Relaxed structures from a DFT study of Al(CH3CH(CH2)CH3)Cp adsorbed on Al/Sc-terminated Al3Sc(111)

They can include metastable forms and reference structures, such as a clean host or a free molecule. Learned potentials proposed many of the starting structures, and made any amorphous part.

A slab (Al85C9H14Sc28), relaxed in rev-vdW-DF2 with the first 56 atoms held:
136
Lattice="15.3199 0 0 -7.66 13.2674 0 0 0 25" pbc="T T F"
Sc 0 0 6
Al 7.66 0 6
Al 2.736 0.948 6
Al 10.396 0.948 6
Sc 5.471 1.895 6
Al 13.131 1.895 6
Al 0.547 2.843 6
Al 8.207 2.843 6
Al 3.283 3.791 6
Sc 10.943 3.791 6
Al -1.641 4.738 6
Al 6.019 4.738 6
Sc 1.094 5.686 6
Al 8.754 5.686 6
Al -3.83 6.634 6
Al 3.83 6.634 6
Al -1.094 7.581 6
Sc 6.566 7.581 6
Al 1.641 8.529 6
Al 9.301 8.529 6
Sc -3.283 9.477 6
Al 4.377 9.477 6
Al -0.547 10.424 6
Al 7.113 10.424 6
Al -5.471 11.372 6
Sc 2.189 11.372 6
Al -2.736 12.32 6
Al 4.924 12.32 6
Al 6.019 0.316 8.364
Al 13.678 0.316 8.364
Al 1.094 1.264 8.364
Sc 8.754 1.264 8.364
Al 3.83 2.211 8.364
Al 11.49 2.211 8.364
Sc -1.094 3.159 8.364
Al 6.566 3.159 8.364
Al 1.641 4.107 8.364
Al 9.301 4.107 8.364
Sc 4.377 5.054 8.364
Al 12.037 5.054 8.364
Al -0.547 6.002 8.364
Al 7.113 6.002 8.364
Al 2.189 6.95 8.364
Sc 9.848 6.95 8.364
Al -2.736 7.897 8.364
Al 4.924 7.897 8.364
Sc 0 8.845 8.364
Al 7.66 8.845 8.364
Al -4.924 9.793 8.364
Al 2.736 9.793 8.364
Al -2.189 10.74 8.364
Sc 5.471 10.74 8.364
Al 0.547 11.688 8.364
Al 8.207 11.688 8.364
Sc -4.377 12.636 8.364
Al 3.283 12.636 8.364
Sc 12.04 0.634 10.732
Sc 2.182 2.535 10.747
Sc 7.658 4.424 10.721
Sc -2.189 6.341 10.698
Sc 3.285 8.216 10.722
Sc 8.756 10.104 10.711
Sc -1.091 12.011 10.722
Al 4.358 0.61 10.775
Al -0.555 1.605 10.824
Al 7.151 1.578 10.782
Al 9.832 2.518 10.793
Al 4.914 3.508 10.778
Al 12.601 3.484 10.763
Al -0.024 4.415 10.756
Al 2.77 5.373 10.778
Al 10.388 5.388 10.783
Al 5.451 6.297 10.779
Al 0.543 7.302 10.772
Al 8.245 7.255 10.78
Al -4.401 8.191 10.778
Al -1.603 9.168 10.78
Al 6.008 9.194 10.775
Al 1.078 10.092 10.775
Al 3.866 11.047 10.772
Al -3.839 11.093 10.775
Al 6.572 11.998 10.795
Al -6.015 12.949 10.799
Al 1.632 12.985 10.777
Sc 5.485 1.902 13.068
Al -1.643 4.787 13.088
Sc 1.094 5.692 13.07
Sc 6.565 7.578 13.066
Sc -3.275 9.482 13.064
Sc 2.183 11.367 13.064
Al 2.804 0.906 13.174
Al 10.346 0.943 13.243
Al 13.071 1.877 13.154
Al 0.591 2.886 13.202
Sc 10.957 3.801 13.158
Al 8.76 5.717 13.24
Al -3.853 6.672 13.208
Al -1.076 7.62 13.245
Al 7.08 10.391 13.18
Al -5.418 11.372 13.184
Al 4.903 12.24 13.165
Sc 0.001 0.003 13.299
Al 7.67 0.021 13.264
Al 8.213 2.834 13.26
Al 3.323 3.829 13.268
Al 6.009 4.748 13.262
Al 3.836 6.622 13.262
Al 1.622 8.538 13.261
Al 9.304 8.517 13.265
Al 4.382 9.48 13.266
Al -0.537 10.412 13.254
Al -2.735 12.323 13.266
Al -1.124 2.984 15.283
H 10.88 4.744 15.469
H 8.127 12.08 15.471
H 11.243 2.975 15.713
H -1.861 5.412 15.784
C 7.741 13.033 15.854
H 1.951 0.96 16.134
H 5.557 12.604 16.099
C 14.058 0.016 16.226
C 0.872 0.868 16.245
C 11.037 3.937 16.221
C -1.797 4.507 16.418
H 10.082 3.826 16.756
C 14.006 1.279 16.855
C 0.024 1.819 16.865
C 12.182 4.345 17.157
H -1.002 4.731 17.156
H -3.653 6.459 17.176
H 13.146 1.685 17.385
H 0.36 2.688 17.43
H 12.288 3.547 17.917
C 11.808 5.636 17.897
H 10.873 5.52 18.467
H -2.718 5.936 18.596

A slab (Al85C9H14Sc28), relaxed in rev-vdW-DF2 with the first 56 atoms held:
136
Lattice="15.3199 0 0 -7.66 13.2674 0 0 0 25" pbc="T T F"
Sc 0 0 6
Al 7.66 0 6
Al 2.736 0.948 6
Al 10.396 0.948 6
Sc 5.471 1.895 6
Al 13.131 1.895 6
Al 0.547 2.843 6
Al 8.207 2.843 6
Al 3.283 3.791 6
Sc 10.943 3.791 6
Al -1.641 4.738 6
Al 6.019 4.738 6
Sc 1.094 5.686 6
Al 8.754 5.686 6
Al -3.83 6.634 6
Al 3.83 6.634 6
Al -1.094 7.581 6
Sc 6.566 7.581 6
Al 1.641 8.529 6
Al 9.301 8.529 6
Sc -3.283 9.477 6
Al 4.377 9.477 6
Al -0.547 10.424 6
Al 7.113 10.424 6
Al -5.471 11.372 6
Sc 2.189 11.372 6
Al -2.736 12.32 6
Al 4.924 12.32 6
Al 6.019 0.316 8.364
Al 13.678 0.316 8.364
Al 1.094 1.264 8.364
Sc 8.754 1.264 8.364
Al 3.83 2.211 8.364
Al 11.49 2.211 8.364
Sc -1.094 3.159 8.364
Al 6.566 3.159 8.364
Al 1.641 4.107 8.364
Al 9.301 4.107 8.364
Sc 4.377 5.054 8.364
Al 12.037 5.054 8.364
Al -0.547 6.002 8.364
Al 7.113 6.002 8.364
Al 2.189 6.95 8.364
Sc 9.848 6.95 8.364
Al -2.736 7.897 8.364
Al 4.924 7.897 8.364
Sc 0 8.845 8.364
Al 7.66 8.845 8.364
Al -4.924 9.793 8.364
Al 2.736 9.793 8.364
Al -2.189 10.74 8.364
Sc 5.471 10.74 8.364
Al 0.547 11.688 8.364
Al 8.207 11.688 8.364
Sc -4.377 12.636 8.364
Al 3.283 12.636 8.364
Sc 12.035 0.634 10.714
Sc 2.196 2.541 10.713
Sc 7.663 4.424 10.724
Sc -2.185 6.311 10.715
Sc 3.28 8.217 10.725
Sc 8.753 10.109 10.719
Sc -1.084 12.012 10.716
Al 4.359 0.611 10.774
Al -0.548 1.59 10.811
Al 7.151 1.579 10.775
Al 9.832 2.505 10.777
Al 4.921 3.51 10.773
Al 12.626 3.463 10.781
Al -0.02 4.395 10.784
Al 2.77 5.372 10.781
Al 10.389 5.39 10.775
Al 5.451 6.299 10.775
Al 0.537 7.297 10.781
Al 8.237 7.252 10.773
Al -4.394 8.194 10.814
Al -1.629 9.162 10.799
Al 6.007 9.179 10.763
Al 1.07 10.085 10.787
Al -3.819 11.076 10.786
Al 3.873 11.052 10.786
Al 6.555 12.004 10.794
Al -6.015 12.976 10.758
Al 1.635 12.98 10.774
Al -5.391 11.473 13.038
Sc 5.486 1.907 13.06
Sc 10.95 3.783 13.068
Sc 1.101 5.685 13.071
Sc 6.559 7.574 13.067
Al 7.081 10.383 13.14
Sc 2.19 11.374 13.068
Al 2.785 0.956 13.199
Al 13.143 1.909 13.248
Al 0.538 2.855 13.236
Al 11.476 6.604 13.202
Al -1.059 7.589 13.229
Sc -3.293 9.488 13.195
Al -0.522 10.413 13.231
Al 4.916 12.295 13.232
Sc -7.635 13.236 13.235
Al 7.684 0.026 13.256
Al 10.383 0.953 13.257
Al 8.22 2.831 13.26
Al 3.304 3.812 13.257
Al -1.63 4.719 13.263
Al 6.002 4.743 13.259
Al 8.769 5.689 13.251
Al 3.835 6.617 13.262
Al 1.626 8.534 13.268
Al 9.273 8.465 13.267
Al 4.391 9.495 13.265
Al -2.704 12.358 13.265
Al -5.133 10.119 15.267
H -2.5 9.437 15.4
H 14.745 0.366 15.606
H -3.62 7.274 15.87
C -7.43 12.943 15.897
H 6.814 11.005 15.993
C -3.41 9.408 16.052
C 7.732 11.577 16.116
C 1.544 0.062 16.33
H 1.948 1.072 16.29
H -1.303 7.731 16.672
C -3.469 8.005 16.691
C -6.351 11.054 16.673
H -3.144 10.157 16.826
C -5.471 12.215 16.832
H 9.705 7.965 17.122
H -4.475 12.197 17.271
C -2.146 7.656 17.378
H 8.932 10.254 17.424
C 10.669 7.854 17.649
H -2.161 6.631 17.779
H 10.665 6.86 18.122
H -1.947 8.347 18.213
H -4.608 8.608 18.453

A slab (Al85C9H14Sc28), relaxed in rev-vdW-DF2 with the first 56 atoms held:
136
Lattice="15.3199 0 0 -7.66 13.2674 0 0 0 25" pbc="T T F"
Sc 0 0 6
Al 7.66 0 6
Al 2.736 0.948 6
Al 10.396 0.948 6
Sc 5.471 1.895 6
Al 13.131 1.895 6
Al 0.547 2.843 6
Al 8.207 2.843 6
Al 3.283 3.791 6
Sc 10.943 3.791 6
Al -1.641 4.738 6
Al 6.019 4.738 6
Sc 1.094 5.686 6
Al 8.754 5.686 6
Al -3.83 6.634 6
Al 3.83 6.634 6
Al -1.094 7.581 6
Sc 6.566 7.581 6
Al 1.641 8.529 6
Al 9.301 8.529 6
Sc -3.283 9.477 6
Al 4.377 9.477 6
Al -0.547 10.424 6
Al 7.113 10.424 6
Al -5.471 11.372 6
Sc 2.189 11.372 6
Al -2.736 12.32 6
Al 4.924 12.32 6
Al 6.019 0.316 8.364
Al 13.678 0.316 8.364
Al 1.094 1.264 8.364
Sc 8.754 1.264 8.364
Al 3.83 2.211 8.364
Al 11.49 2.211 8.364
Sc -1.094 3.159 8.364
Al 6.566 3.159 8.364
Al 1.641 4.107 8.364
Al 9.301 4.107 8.364
Sc 4.377 5.054 8.364
Al 12.037 5.054 8.364
Al -0.547 6.002 8.364
Al 7.113 6.002 8.364
Al 2.189 6.95 8.364
Sc 9.848 6.95 8.364
Al -2.736 7.897 8.364
Al 4.924 7.897 8.364
Sc 0 8.845 8.364
Al 7.66 8.845 8.364
Al -4.924 9.793 8.364
Al 2.736 9.793 8.364
Al -2.189 10.74 8.364
Sc 5.471 10.74 8.364
Al 0.547 11.688 8.364
Al 8.207 11.688 8.364
Sc -4.377 12.636 8.364
Al 3.283 12.636 8.364
Sc 12.029 0.618 10.69
Sc 2.19 2.533 10.733
Sc 7.657 4.428 10.719
Sc -2.185 6.33 10.718
Sc 3.285 8.217 10.723
Sc 8.758 10.106 10.716
Sc -1.092 12.01 10.724
Al 4.36 0.613 10.78
Al -0.552 1.613 10.8
Al 7.156 1.579 10.786
Al 9.84 2.527 10.798
Al 4.915 3.508 10.778
Al 12.588 3.489 10.765
Al -0.018 4.41 10.761
Al 2.771 5.37 10.774
Al 10.39 5.386 10.808
Al 5.454 6.3 10.781
Al 0.543 7.306 10.774
Al 8.248 7.258 10.783
Al -4.397 8.192 10.781
Al -1.604 9.166 10.781
Al 6.012 9.194 10.781
Al 1.078 10.094 10.777
Al 3.87 11.044 10.78
Al -3.839 11.094 10.782
Al 6.561 11.987 10.796
Al -6.007 12.95 10.792
Al 1.63 12.981 10.774
Al 13.056 1.857 13.031
Sc 5.484 1.902 13.069
Al -1.578 4.713 13.145
Sc 1.108 5.702 13.06
Sc 6.574 7.585 13.07
Sc -3.273 9.486 13.07
Sc 2.192 11.369 13.066
Sc 0.009 0.026 13.187
Al 2.783 0.919 13.195
Al 10.361 0.927 13.188
Al 8.215 2.83 13.248
Sc 10.977 3.795 13.237
Al -3.846 6.675 13.217
Al 7.097 10.42 13.234
Al -5.434 11.381 13.234
Al 4.921 12.278 13.233
Al 7.677 0.021 13.264
Al 0.615 2.891 13.281
Al 3.315 3.83 13.253
Al 6.007 4.752 13.259
Al 8.766 5.712 13.253
Al 3.844 6.628 13.259
Al -1.075 7.608 13.259
Al 1.628 8.54 13.265
Al 9.312 8.522 13.261
Al 4.397 9.49 13.264
Al -0.534 10.412 13.258
Al -2.741 12.327 13.27
Al -0.986 1.741 15.254
H -7.125 12.764 15.399
H 10.548 4.364 15.628
C 11.351 3.674 15.924
H -2.213 5.029 16.035
C 15.222 0.127 16.077
H 2.578 1.058 16.178
C 12.677 4.037 16.161
H 10.232 1.758 16.284
C 11.167 2.314 16.338
H 6.76 12.705 16.398
H 1.506 2.416 16.567
C 13.376 2.894 16.708
C 12.366 1.841 16.849
C 1.906 1.463 16.955
H -5.586 11.968 17.13
C 0.804 0.458 17.291
H 12.53 0.862 17.298
H -1.12 3.021 17.421
H 2.519 1.692 17.841
C -6.248 12.444 17.872
H 0.158 0.908 18.07
H 8.291 11.717 18.141
H -5.65 12.655 18.773

A slab (Al85C9H14Sc28), relaxed in rev-vdW-DF2 with the first 56 atoms held:
136
Lattice="15.3199 0 0 -7.66 13.2674 0 0 0 25" pbc="T T F"
Sc 0 0 6
Al 7.66 0 6
Al 2.736 0.948 6
Al 10.396 0.948 6
Sc 5.471 1.895 6
Al 13.131 1.895 6
Al 0.547 2.843 6
Al 8.207 2.843 6
Al 3.283 3.791 6
Sc 10.943 3.791 6
Al -1.641 4.738 6
Al 6.019 4.738 6
Sc 1.094 5.686 6
Al 8.754 5.686 6
Al -3.83 6.634 6
Al 3.83 6.634 6
Al -1.094 7.581 6
Sc 6.566 7.581 6
Al 1.641 8.529 6
Al 9.301 8.529 6
Sc -3.283 9.477 6
Al 4.377 9.477 6
Al -0.547 10.424 6
Al 7.113 10.424 6
Al -5.471 11.372 6
Sc 2.189 11.372 6
Al -2.736 12.32 6
Al 4.924 12.32 6
Al 6.019 0.316 8.364
Al 13.678 0.316 8.364
Al 1.094 1.264 8.364
Sc 8.754 1.264 8.364
Al 3.83 2.211 8.364
Al 11.49 2.211 8.364
Sc -1.094 3.159 8.364
Al 6.566 3.159 8.364
Al 1.641 4.107 8.364
Al 9.301 4.107 8.364
Sc 4.377 5.054 8.364
Al 12.037 5.054 8.364
Al -0.547 6.002 8.364
Al 7.113 6.002 8.364
Al 2.189 6.95 8.364
Sc 9.848 6.95 8.364
Al -2.736 7.897 8.364
Al 4.924 7.897 8.364
Sc 0 8.845 8.364
Al 7.66 8.845 8.364
Al -4.924 9.793 8.364
Al 2.736 9.793 8.364
Al -2.189 10.74 8.364
Sc 5.471 10.74 8.364
Al 0.547 11.688 8.364
Al 8.207 11.688 8.364
Sc -4.377 12.636 8.364
Al 3.283 12.636 8.364
Sc 12.045 0.643 10.716
Sc 2.192 2.525 10.714
Sc 7.663 4.419 10.724
Sc -2.198 6.319 10.715
Sc 3.288 8.216 10.716
Sc 8.755 10.11 10.723
Sc -1.104 12.012 10.711
Al 4.356 0.609 10.776
Al -0.552 1.616 10.781
Al 7.154 1.571 10.784
Al 9.83 2.502 10.781
Al 4.92 3.498 10.775
Al 12.626 3.474 10.784
Al -0.003 4.42 10.799
Al 2.768 5.368 10.814
Al 10.384 5.394 10.776
Al 5.461 6.291 10.775
Al 0.532 7.274 10.78
Al 8.242 7.261 10.776
Al -4.4 8.193 10.777
Al -1.605 9.158 10.777
Al 6.019 9.184 10.764
Al 1.083 10.134 10.755
Al -3.846 11.085 10.773
Al 3.848 11.067 10.793
Al 6.542 11.979 10.786
Al -5.986 12.945 10.78
Al 1.642 12.967 10.812
Al 1.534 8.57 13.015
Sc 0.006 0.003 13.069
Sc 5.477 1.891 13.068
Sc 10.945 3.788 13.068
Sc 6.578 7.579 13.068
Sc -3.294 9.479 13.064
Al 4.434 9.467 13.143
Al 7.667 0.018 13.245
Al 10.385 0.953 13.246
Al 0.526 2.831 13.231
Al 3.315 3.783 13.215
Al -1.651 4.714 13.233
Al 6.008 4.739 13.25
Sc 1.107 5.699 13.188
Al -0.583 10.408 13.202
Sc 2.198 11.339 13.229
Al 4.95 12.309 13.229
Al 2.742 0.932 13.261
Al 13.149 1.914 13.263
Al 8.216 2.823 13.255
Al 8.771 5.7 13.261
Al 3.879 6.615 13.285
Al 11.467 6.636 13.258
Al -1.133 7.601 13.252
Al 9.307 8.511 13.26
Al 7.098 10.429 13.264
Al -5.46 11.391 13.262
Al -2.757 12.325 13.259
Al 2.043 7.399 15.274
H 0.798 4.99 15.41
H 2.48 11.979 15.609
C 2.272 10.945 15.918
H 4.312 10.07 15.993
C 1.033 5.854 16.085
C 3.238 9.963 16.138
H 3.074 3.906 16.245
H 0.064 10.997 16.329
H 0.038 6.233 16.378
C 1.005 10.451 16.369
H 3.794 5.486 16.597
C 2.59 8.803 16.714
C 1.184 9.177 16.885
C 3.128 4.705 17.003
H 0.741 3.304 17.204
C 1.73 5.237 17.322
H 3.12 8.153 17.422
H 0.418 8.561 17.354
C 0.863 4.127 17.928
H 3.608 4.285 17.9
H 1.832 6.036 18.083
H -0.14 4.499 18.185
H 1.32 3.711 18.839
